Relaxed structures from a DFT study of a Ga dangling bond (backed by two As and one O) near the interface of Al2O3 on cation-terminated In0.5Ga0.5As(001)

They can include metastable forms and reference structures, such as a clean host or a free molecule. Learned potentials proposed many of the starting structures, and made any amorphous part.

A reaction's end (Al58As48Ga28H4In28O99), relaxed in r2SCAN:
265
Lattice="11.849 0 0 0 11.7451 0 0.4268 0.5867 31.418" pbc="T T T"
In 0.46 0.096 0.034
In 6.543 5.617 -0.002
Ga 9.075 3.104 0.103
O 7.847 10.564 0.129
In 11.417 6.589 0.283
In 6.088 0.036 0.43
Ga 2.574 3.243 0.386
Ga 2.905 9.152 0.836
Ga 8.951 9.25 0.84
As 4.395 4.659 1.482
As 7.63 1.769 1.648
As 10.242 4.687 1.662
As 7.518 7.438 1.752
As 1.533 7.466 1.833
As 1.6 1.591 1.903
As 10.538 10.752 1.87
As 4.411 10.604 2.009
In 5.932 3.22 3.087
Ga 9.009 0.329 3.214
In 11.847 3.199 3.163
Ga 3.077 6.034 3.154
Ga 8.876 6.047 3.245
In 5.985 8.939 3.286
In 0.068 9.105 3.326
Ga 3.008 0.305 3.421
As 1.682 4.607 4.634
As 7.63 10.51 4.626
As 4.461 1.77 4.73
As 10.279 1.796 4.733
As 7.517 4.602 4.697
As 4.324 7.538 4.708
As 10.291 7.548 4.676
As 1.681 10.513 4.812
In 6.039 0.216 6.142
In 0.094 6.107 6.12
Ga 8.956 9.05 6.135
In 11.887 0.288 6.176
Ga 3.039 3.196 6.163
Ga 8.91 3.201 6.197
In 5.974 6.112 6.171
Ga 3.027 9.032 6.225
As 1.672 1.737 7.633
As 4.384 4.652 7.647
As 10.324 4.661 7.617
As 7.582 7.606 7.618
As 4.42 10.521 7.633
As 10.304 10.521 7.619
As 7.586 1.702 7.657
As 1.651 7.57 7.652
Ga 8.964 0.239 9.107
Ga 3.04 0.254 9.082
In 5.992 3.19 9.114
In 11.913 3.194 9.11
Ga 3.031 6.116 9.103
Ga 8.97 6.142 9.07
In 5.997 9.06 9.123
In 11.896 9.06 9.099
As 7.612 4.686 10.549
As 1.652 10.542 10.542
As 4.394 1.721 10.568
As 10.334 1.703 10.58
As 1.651 4.688 10.57
As 4.408 7.557 10.574
As 10.327 7.571 10.578
As 7.605 10.523 10.581
In 6.043 0.297 12.034
Ga 3.023 3.218 11.996
Ga 8.984 3.224 12.009
Ga 2.999 9.034 11.967
Ga 8.957 9.031 12.032
In 11.933 0.245 12.076
In 6.042 6.135 12.078
In 11.932 6.137 12.094
As 4.389 10.498 13.356
As 1.651 1.815 13.484
As 7.627 1.811 13.491
As 4.409 4.645 13.485
As 10.31 10.477 13.498
As 10.354 4.632 13.551
As 1.663 7.645 13.551
As 7.649 7.582 13.578
Ga 3.075 12.018 14.744
Ga 8.994 0.294 14.887
Ga 3.055 6.122 14.928
In 5.991 9.143 14.896
In 5.968 3.194 15.014
In 11.934 3.215 15.112
Ga 9.018 6.065 15.066
In 11.808 8.994 15.071
As 1.612 10.708 16.205
As 4.501 1.465 16.331
As 7.465 10.773 16.303
As 4.505 7.563 16.374
As 10.376 1.575 16.498
As 7.647 4.545 16.528
As 1.775 4.716 16.485
As 10.383 7.439 16.682
Ga 2.916 9.066 17.398
Ga 8.773 9.129 17.494
Ga 3.084 2.918 17.622
In 6.432 6.46 17.788
In 0.444 0.489 18.026
Ga 8.893 2.827 18
O 1.542 8.017 18.139
In 6.101 0.407 18.286
In 0.509 6.202 18.303
O 7.393 8.182 18.385
O 1.635 2.135 18.578
O 7.874 1.504 18.924
O 4.36 3.341 18.928
H 9.667 3.716 19.008
O 2.841 10.04 19.076
O 8.776 10.185 19.115
O 3.398 6.033 19.492
O 4.356 0.717 19.598
Al 1.381 9.005 19.573
O 5.755 10.27 19.669
O 0.753 4.636 19.755
Al 4.609 4.849 19.77
O 6.099 5.845 19.779
Al 7.25 9.318 19.756
O 11.53 9.352 19.818
O 11.707 11.776 19.965
Al 1.182 2.968 20.065
Al 10.227 10.662 20.125
Al 4.067 10.803 20.141
O 11.823 6.972 20.458
Al 4.405 2.26 20.574
Al 8.055 1.487 20.745
O 11.504 2.515 20.824
O 6.311 2.212 20.893
O 2.299 8.334 20.929
Al 3.135 6.827 20.976
O 9.62 0.505 21.112
O 2.635 2.947 21.076
Al 0.497 5.526 21.24
O 7.238 8.227 21.188
Al 6.239 6.73 21.346
Al 11.047 8.355 21.325
O 4.794 4.036 21.357
O 9.634 9.554 21.402
O 8.611 3.109 21.496
Al 11.477 0.863 21.644
O 3.237 10.632 21.794
Al 6.75 3.702 21.898
O 7.388 11.939 21.914
Al 10.339 3.295 21.953
O 2.163 5.676 21.975
O 4.59 6.953 21.963
O 4.337 1.216 22.178
O 11.005 4.92 22.232
O 6.971 5.454 22.343
O 1.301 0.939 22.403
Al 3.106 4.095 22.423
Al 2.198 9.263 22.449
O 9.945 7.405 22.464
Al 8.542 8.567 22.487
O 0.381 9.068 22.508
Al 6.024 1.103 22.6
Al 9.023 11.51 22.807
Al 2.918 12.108 22.845
O 10.908 11.456 23.03
O 11.065 2.325 23.258
O 6.564 2.712 23.35
Al 10.331 6.044 23.488
O 1.658 3.758 23.609
O 2.918 8.113 23.615
O 4.202 4.78 23.663
O 8.6 9.976 23.662
Al 1.103 2.068 23.816
Al 3.849 6.58 23.781
O 7.655 7.697 23.822
Al 11.852 10.235 23.808
O 8.885 1.185 23.947
Al 7.326 5.997 24.027
O 1.84 10.352 24.049
O 8.999 5.182 24.226
O 6.215 0.467 24.356
O 2.838 1.286 24.392
O 11.807 6.368 24.437
Al 7.372 1.787 24.592
Al 1.237 5.115 24.734
O 5.326 6.822 24.711
Al 10.368 1.687 24.908
Al 8.223 8.946 25.087
Al 2.449 9.001 25.077
Al 5.078 4.679 25.206
O 6.842 4.797 25.232
O 2.685 5.953 25.248
O 11.073 9.564 25.231
O 12.15 1.489 25.271
O 6.403 9.547 25.376
O 9.525 7.564 25.54
Al 8.577 4.146 25.698
Al 11.452 7.778 25.699
O 10.278 3.371 25.781
Al 6.109 11.227 25.823
Al 3.72 1.48 25.935
O 4.644 3.059 25.918
Al 5.443 8.164 25.879
O 7.863 2.529 26.061
O 1.296 8.327 26.198
O 3.778 8.777 26.188
O 9.789 0.501 26.264
O 1.089 4.316 26.322
O 4.606 11.79 26.525
O 8.646 9.697 26.685
Al 10.336 10.517 26.69
Al 0.824 1.08 26.885
O 4.595 5.381 26.876
Al 2.681 5.117 27.025
O 11.188 6.573 27.048
Al 9.423 6.651 27.045
Al 11.463 3.668 27.088
O 6.627 7.478 27.064
O 12.147 11.2 27.062
O 2.466 1.536 27.213
O 8.759 5.044 27.246
O 6.992 12.031 27.169
Al 8.488 1.27 27.351
Al 2.646 8.117 27.57
Al 4.916 3.673 27.668
O 11.569 2.077 27.878
O 1.968 6.471 27.979
Al 7.679 8.839 28.019
Al 5.649 6.338 28.104
O 3.199 3.862 28.241
O 10.873 9.443 28.195
Al 5.462 12.106 28.315
O 5.03 2.094 28.351
Al 12.157 6.21 28.444
O 4.222 7.583 28.36
O 6.111 9.712 28.443
O 8.829 2.655 28.527
O 6.305 4.617 28.473
O 8.907 7.457 28.46
Al 0.406 10.418 28.607
Al 8.05 4.211 28.704
O 11.776 4.503 28.691
O 2.017 9.548 28.666
O 9.248 12.037 28.803
Al 3.215 2.033 28.938
Al 10.563 1.402 29.214
O 3.8 11.928 29.175
Al 10.033 8.474 29.448
Al 5.23 8.572 29.419
O 8.484 9.499 29.507
O 6.206 7.109 29.736
O 11.489 7.195 29.678
Al 3.077 10.5 29.745
O 11.735 11.745 29.718
Al 8.09 11.15 29.778
O 6.553 12.045 29.805
O 1.66 2.099 29.91
Al 0.61 3.509 30.024
H 3.169 6.637 30.203
H 4.903 3.116 30.415
O 8.331 4.729 30.43
O 10.864 2.662 30.57
O 4.213 9.387 30.575
O 4.045 2.748 30.65
H 3.148 6.69 30.945
O 1.461 4.585 31.111
O 10.445 8.777 31.189
O 2.153 10.775 31.22

A reaction's end (Al58As48Ga28H4In28O99), relaxed in r2SCAN:
265
Lattice="11.849 0 0 0 11.7451 0 0.4268 0.5867 31.418" pbc="T T T"
In 6.57 5.666 0.017
In 0.463 0.125 0.067
Ga 9.088 3.131 0.143
O 7.961 10.656 0.11
Ga 2.545 3.488 0.313
In 11.448 6.582 0.267
In 6.184 0.16 0.429
Ga 9.023 9.319 0.845
Ga 2.948 9.202 0.866
As 4.434 4.778 1.56
As 10.264 4.732 1.69
As 1.702 1.709 1.813
As 7.748 1.784 1.76
As 1.592 7.476 1.816
As 7.574 7.509 1.751
As 10.604 10.79 1.919
As 4.482 10.678 1.977
In 0.072 3.248 3.148
In 6.001 3.276 3.101
Ga 3.145 6.125 3.223
Ga 9.112 0.389 3.29
Ga 8.913 6.109 3.261
In 6.036 9.015 3.278
In 0.142 9.113 3.326
Ga 3.067 0.383 3.378
As 1.731 4.662 4.649
As 7.688 10.561 4.645
As 4.504 1.826 4.728
As 7.565 4.663 4.722
As 4.391 7.635 4.746
As 10.339 7.596 4.691
As 10.385 1.861 4.774
As 1.74 10.579 4.784
In 6.08 0.268 6.142
In 0.136 6.15 6.134
In 0.112 0.322 6.196
Ga 3.082 3.243 6.171
Ga 8.969 3.257 6.208
In 6.017 6.168 6.19
Ga 3.076 9.118 6.234
Ga 9.001 9.096 6.15
As 10.368 4.712 7.64
As 1.695 7.631 7.649
As 7.628 7.653 7.637
As 10.352 10.567 7.628
As 1.727 1.78 7.654
As 7.631 1.752 7.656
As 4.423 4.7 7.656
As 4.466 10.585 7.654
Ga 3.084 0.302 9.106
Ga 9 0.282 9.108
In 6.029 3.23 9.115
In 11.95 3.229 9.119
Ga 3.062 6.164 9.103
Ga 9.006 6.185 9.088
In 6.031 9.101 9.131
In 11.931 9.097 9.107
As 10.364 1.74 10.587
As 4.433 1.767 10.585
As 1.684 4.73 10.575
As 7.642 4.723 10.559
As 4.437 7.597 10.58
As 10.36 7.613 10.593
As 1.684 10.58 10.551
As 7.639 10.564 10.586
In 6.07 0.326 12.042
Ga 3.048 3.255 12.004
Ga 9.007 3.254 12.015
Ga 3.021 9.065 11.972
Ga 8.979 9.065 12.039
In 11.954 0.273 12.081
In 6.063 6.165 12.08
In 11.955 6.165 12.1
As 4.41 10.526 13.36
As 1.671 1.843 13.487
As 7.648 1.839 13.499
As 4.428 4.678 13.495
As 10.329 10.507 13.507
As 10.372 4.662 13.556
As 7.667 7.61 13.584
As 1.683 7.673 13.558
Ga 3.086 0.292 14.745
Ga 9.004 0.315 14.893
Ga 3.066 6.144 14.935
In 5.995 9.156 14.901
In 5.981 3.215 15.014
In 11.943 3.233 15.112
Ga 9.028 6.087 15.069
In 11.817 9.011 15.074
As 1.623 10.722 16.206
As 4.508 1.487 16.33
As 7.471 10.785 16.304
As 4.507 7.581 16.386
As 10.379 1.599 16.502
As 7.658 4.56 16.531
As 1.781 4.731 16.487
As 10.389 7.455 16.687
Ga 2.906 9.072 17.409
Ga 8.765 9.13 17.495
Ga 3.076 2.925 17.618
In 6.425 6.458 17.794
In 0.434 0.492 18.018
Ga 8.888 2.837 18.005
O 1.532 8.02 18.149
In 6.092 0.407 18.274
In 0.503 6.202 18.305
O 7.388 8.178 18.386
O 1.628 2.136 18.574
O 7.863 1.508 18.92
O 4.345 3.344 18.934
H 9.652 3.722 19.026
O 2.821 10.037 19.09
O 8.758 10.182 19.12
O 3.376 6.033 19.507
O 4.344 0.712 19.59
Al 1.366 9 19.588
O 5.738 10.261 19.669
O 0.742 4.634 19.759
Al 4.59 4.852 19.778
O 6.08 5.845 19.787
Al 7.233 9.311 19.756
O 11.512 9.344 19.832
O 11.678 11.77 19.95
Al 1.166 2.964 20.06
Al 10.207 10.651 20.122
Al 4.056 10.798 20.141
O 11.809 6.967 20.468
Al 4.392 2.258 20.561
Al 8.036 1.481 20.739
O 11.484 2.509 20.81
O 6.295 2.211 20.889
O 2.281 8.329 20.948
Al 3.115 6.822 20.994
O 9.598 0.499 21.11
O 2.616 2.935 21.078
Al 0.481 5.52 21.245
O 7.214 8.22 21.19
Al 11.024 8.348 21.332
O 4.772 4.033 21.365
Al 6.219 6.723 21.357
O 9.609 9.553 21.411
O 8.587 3.104 21.494
Al 11.443 0.852 21.626
O 3.215 10.623 21.799
Al 10.316 3.29 21.933
Al 6.73 3.695 21.9
O 7.364 11.927 21.904
O 2.146 5.666 21.992
O 4.57 6.932 21.984
O 4.325 1.211 22.157
O 10.981 4.912 22.228
O 1.269 0.924 22.375
Al 3.09 4.079 22.425
O 6.949 5.443 22.352
O 9.914 7.395 22.463
Al 8.513 8.558 22.488
O 0.355 9.054 22.52
Al 2.174 9.253 22.472
Al 6.006 1.095 22.59
Al 8.998 11.49 22.797
Al 2.897 12.117 22.797
O 10.881 11.444 23.03
O 11.03 2.314 23.237
O 6.537 2.701 23.35
Al 10.296 6.03 23.482
O 1.623 3.742 23.596
O 2.898 8.095 23.634
O 4.176 4.74 23.694
O 8.564 9.964 23.666
Al 1.058 2.056 23.781
Al 3.823 6.553 23.798
O 7.622 7.683 23.821
Al 11.819 10.221 23.819
O 8.845 1.168 23.936
Al 7.294 5.984 24.04
O 1.801 10.323 24.075
O 8.97 5.171 24.235
O 2.818 1.282 24.342
O 6.176 0.459 24.357
O 11.769 6.357 24.433
Al 7.34 1.775 24.595
Al 1.196 5.1 24.718
O 5.297 6.8 24.729
Al 10.328 1.663 24.882
Al 8.187 8.93 25.089
Al 2.411 8.969 25.1
O 12.108 1.435 25.221
Al 5.063 4.635 25.23
O 6.82 4.777 25.244
O 2.644 5.932 25.246
O 11.028 9.543 25.235
O 6.36 9.53 25.371
O 9.479 7.551 25.552
Al 8.554 4.13 25.709
Al 11.411 7.76 25.703
O 10.251 3.341 25.77
Al 6.092 11.212 25.824
Al 3.709 1.437 25.862
Al 5.404 8.149 25.89
O 4.667 2.991 25.959
O 7.841 2.51 26.065
O 1.253 8.299 26.218
O 3.735 8.741 26.222
O 1.047 4.288 26.296
O 9.761 12.228 26.25
O 4.587 11.784 26.531
O 8.592 9.688 26.689
Al 10.288 10.495 26.699
Al 0.745 1.028 26.831
O 4.549 5.337 26.892
Al 2.63 5.09 27.004
O 11.149 6.554 27.047
O 2.407 1.464 27.104
Al 11.431 3.648 27.078
Al 9.384 6.634 27.055
O 6.575 7.458 27.076
O 12.103 11.156 27.064
O 6.959 12.033 27.174
O 8.742 5.018 27.261
Al 8.472 1.253 27.35
Al 2.602 8.077 27.602
Al 4.882 3.641 27.705
O 11.558 2.052 27.861
O 1.924 6.426 27.982
Al 7.621 8.825 28.023
Al 5.61 6.314 28.125
O 3.128 3.768 28.163
O 10.812 9.444 28.216
Al 5.433 12.003 28.337
Al 12.109 6.19 28.448
O 4.165 7.53 28.412
O 6.014 9.703 28.383
O 4.96 2.072 28.512
O 8.809 2.634 28.544
O 6.284 4.592 28.465
O 8.862 7.452 28.459
Al 12.204 10.404 28.628
Al 3.065 1.937 28.737
Al 8.036 4.2 28.741
O 11.745 4.479 28.671
O 1.954 9.508 28.698
O 9.256 12.015 28.783
O 3.705 11.893 29.123
Al 10.549 1.408 29.222
Al 5.187 8.558 29.416
Al 9.984 8.46 29.464
O 8.405 9.474 29.524
O 6.197 7.115 29.736
O 11.423 7.167 29.677
O 11.759 11.774 29.721
Al 3.017 10.468 29.765
Al 8.106 11.143 29.79
O 6.528 11.934 29.808
O 1.729 2.168 29.919
H 5.677 2.393 29.904
Al 0.601 3.544 30.032
O 8.372 4.766 30.44
H 3.89 3.676 30.541
O 10.881 2.668 30.573
O 4.183 9.382 30.574
O 6.032 2.661 30.808
H 5.328 3.244 31.142
O 1.351 4.735 31.088
O 10.479 8.827 31.17
O 2.156 10.8 31.257

A reaction's end (Al58As48Ga28H4In28O99), relaxed in r2SCAN:
265
Lattice="11.849 0 0 0 11.7451 0 0.4268 0.5867 31.418" pbc="T T T"
In 6.57 5.632 0.006
In 0.424 0.089 0.07
Ga 9.149 3.14 0.104
O 7.811 10.655 0.183
In 5.911 0.377 0.326
In 11.398 6.717 0.304
Ga 2.753 3.137 0.548
Ga 8.909 9.33 0.843
Ga 2.946 9.208 0.873
As 7.674 1.808 1.634
As 4.454 4.691 1.551
As 10.3 4.737 1.65
As 1.579 7.49 1.822
As 7.541 7.459 1.753
As 10.543 10.753 1.904
As 1.562 1.564 1.975
As 4.474 10.673 1.985
In 6.001 3.246 3.119
Ga 9.01 0.354 3.212
In 11.857 3.238 3.19
Ga 3.103 6.057 3.177
Ga 8.906 6.072 3.245
In 6.005 8.983 3.26
In 0.104 9.109 3.336
Ga 3.027 0.28 3.436
As 7.645 10.531 4.631
As 4.478 1.783 4.72
As 10.282 1.82 4.74
As 1.705 4.63 4.651
As 7.561 4.635 4.723
As 4.351 7.58 4.706
As 10.314 7.566 4.684
As 1.698 10.515 4.841
In 6.047 0.235 6.143
In 0.109 6.122 6.133
Ga 8.973 9.072 6.137
In 11.898 0.309 6.174
Ga 3.067 3.206 6.164
Ga 8.93 3.218 6.22
In 5.991 6.144 6.169
Ga 3.046 9.04 6.244
As 1.69 1.751 7.633
As 4.406 4.672 7.645
As 10.345 4.676 7.635
As 7.601 7.626 7.623
As 4.437 10.536 7.643
As 10.32 10.541 7.623
As 7.596 1.715 7.665
As 1.668 7.58 7.667
Ga 3.053 0.267 9.085
Ga 8.976 0.252 9.111
In 6.004 3.206 9.116
In 11.933 3.203 9.117
Ga 3.047 6.123 9.109
Ga 8.983 6.158 9.077
In 6.012 9.074 9.129
In 11.909 9.075 9.101
As 1.664 10.554 10.547
As 4.404 1.735 10.571
As 10.347 1.714 10.584
As 1.667 4.698 10.578
As 7.624 4.699 10.554
As 4.421 7.569 10.578
As 10.339 7.587 10.583
As 7.619 10.536 10.588
In 6.051 0.308 12.035
Ga 3.034 3.225 12.002
Ga 8.994 3.234 12.01
Ga 3.008 9.043 11.968
Ga 8.965 9.041 12.037
In 11.941 0.253 12.079
In 6.051 6.144 12.08
In 11.941 6.147 12.095
As 4.397 10.507 13.358
As 1.659 1.821 13.487
As 7.635 1.82 13.492
As 4.417 4.654 13.489
As 10.319 10.485 13.503
As 10.361 4.643 13.552
As 7.657 7.59 13.582
As 1.671 7.653 13.554
Ga 3.08 0.277 14.746
Ga 8.998 0.3 14.887
Ga 3.06 6.127 14.931
In 5.992 9.145 14.896
In 5.975 3.2 15.013
In 11.939 3.222 15.11
Ga 9.022 6.071 15.068
In 11.813 8.998 15.073
As 1.617 10.71 16.206
As 4.505 1.474 16.33
As 7.468 10.774 16.302
As 4.506 7.568 16.379
As 10.378 1.585 16.495
As 7.651 4.55 16.53
As 1.778 4.72 16.486
As 10.385 7.443 16.684
Ga 2.913 9.065 17.403
Ga 8.769 9.127 17.494
Ga 3.083 2.92 17.622
In 6.429 6.458 17.793
In 0.441 0.493 18.016
Ga 8.894 2.832 17.997
O 1.54 8.015 18.147
In 6.101 0.405 18.276
In 0.505 6.202 18.301
O 7.391 8.179 18.388
O 1.639 2.131 18.581
O 7.874 1.504 18.917
O 4.355 3.348 18.933
H 9.667 3.718 19.01
O 2.835 10.037 19.082
O 8.768 10.182 19.116
O 3.398 6.043 19.506
O 4.354 0.717 19.589
Al 1.377 9.001 19.582
O 5.75 10.266 19.671
O 0.763 4.634 19.756
Al 4.605 4.855 19.778
O 6.096 5.847 19.788
Al 7.244 9.314 19.757
O 11.524 9.346 19.825
O 11.69 11.771 19.949
Al 1.183 2.965 20.067
Al 10.218 10.652 20.12
Al 4.064 10.803 20.137
O 11.821 6.969 20.461
Al 4.409 2.263 20.564
Al 8.054 1.486 20.737
O 11.498 2.512 20.814
O 6.313 2.216 20.886
O 2.294 8.336 20.944
Al 3.137 6.834 20.991
O 9.613 0.501 21.108
O 2.634 2.945 21.085
Al 0.505 5.526 21.239
O 7.231 8.225 21.192
Al 11.038 8.349 21.327
O 4.793 4.038 21.363
Al 6.235 6.729 21.357
O 9.623 9.548 21.404
O 8.607 3.109 21.488
Al 11.458 0.853 21.622
O 3.222 10.634 21.793
Al 10.334 3.298 21.937
Al 6.749 3.701 21.894
O 7.386 11.937 21.909
O 2.166 5.678 21.986
O 4.59 6.955 21.985
O 4.347 1.214 22.154
O 11.009 4.919 22.223
O 6.977 5.449 22.344
O 1.28 0.936 22.373
Al 3.109 4.094 22.433
O 9.934 7.397 22.469
Al 8.531 8.561 22.49
O 0.365 9.06 22.513
Al 2.182 9.265 22.465
Al 6.028 1.107 22.593
Al 9.012 11.504 22.807
Al 2.911 12.131 22.796
O 10.893 11.451 23.024
O 11.041 2.336 23.251
O 6.567 2.714 23.347
Al 10.335 6.032 23.48
O 1.64 3.758 23.604
O 2.899 8.109 23.631
O 4.195 4.776 23.683
O 8.58 9.968 23.665
Al 1.076 2.069 23.782
Al 3.829 6.577 23.796
O 7.638 7.681 23.825
Al 11.829 10.227 23.812
O 8.868 1.174 23.959
Al 7.358 5.973 24.023
O 1.809 10.34 24.065
O 9.012 5.161 24.227
O 6.204 0.474 24.348
O 2.836 1.307 24.332
O 11.791 6.361 24.451
Al 7.36 1.795 24.604
Al 1.22 5.106 24.738
O 5.278 6.806 24.767
Al 10.347 1.691 24.903
Al 8.198 8.935 25.092
Al 2.418 8.993 25.094
O 12.124 1.446 25.22
Al 5.075 4.72 25.238
O 6.847 4.811 25.248
O 11.044 9.55 25.232
O 2.666 5.94 25.262
O 6.377 9.535 25.374
O 9.499 7.558 25.566
Al 8.585 4.149 25.721
Al 11.429 7.763 25.715
Al 3.743 1.48 25.85
O 10.283 3.365 25.806
Al 6.107 11.222 25.808
O 4.657 3.064 25.928
Al 5.408 8.166 25.911
O 7.865 2.533 26.074
O 1.268 8.312 26.217
O 3.743 8.784 26.21
O 9.789 0.505 26.283
O 1.071 4.306 26.321
O 4.6 11.794 26.49
O 8.614 9.707 26.683
Al 10.31 10.507 26.688
Al 0.768 1.043 26.826
O 4.563 5.369 26.932
Al 2.651 5.105 27.027
O 2.428 1.478 27.078
Al 11.465 3.675 27.123
O 11.167 6.562 27.079
Al 9.4 6.665 27.08
O 6.593 7.493 27.099
O 12.128 11.169 27.052
O 6.982 12.044 27.153
O 8.761 5.05 27.267
Al 8.488 1.266 27.369
Al 2.624 8.108 27.594
Al 4.903 3.655 27.711
O 11.603 2.069 27.878
O 1.956 6.457 28
Al 7.641 8.878 28.03
Al 5.624 6.34 28.146
O 3.139 3.786 28.205
O 10.828 9.461 28.206
Al 5.451 12.059 28.3
O 4.942 2.054 28.369
O 4.201 7.605 28.383
O 6.054 9.759 28.424
O 8.877 2.671 28.535
O 6.311 4.604 28.475
Al 12.143 6.217 28.481
O 8.871 7.491 28.479
Al 12.222 10.42 28.615
Al 3.125 1.918 28.693
Al 8.056 4.214 28.723
O 11.851 4.491 28.736
O 1.966 9.525 28.695
O 9.235 12.06 28.842
O 3.751 11.88 29.124
Al 10.565 1.433 29.222
Al 5.215 8.596 29.424
Al 9.985 8.51 29.465
O 8.426 9.54 29.527
O 11.449 7.209 29.7
O 11.749 11.769 29.713
H 3.667 5.32 29.81
O 6.202 7.138 29.755
Al 3.035 10.471 29.763
O 6.525 12.074 29.789
O 1.815 2.055 29.916
Al 8.072 11.201 29.855
Al 0.767 3.491 30.044
H 4.179 5.689 30.209
O 8.371 4.747 30.433
O 10.965 2.667 30.582
O 4.191 9.385 30.589
H 3.92 1.675 31.022
O 1.7 4.484 31.131
O 10.43 8.862 31.182
O 4.48 2.426 31.267
O 2.166 10.806 31.253
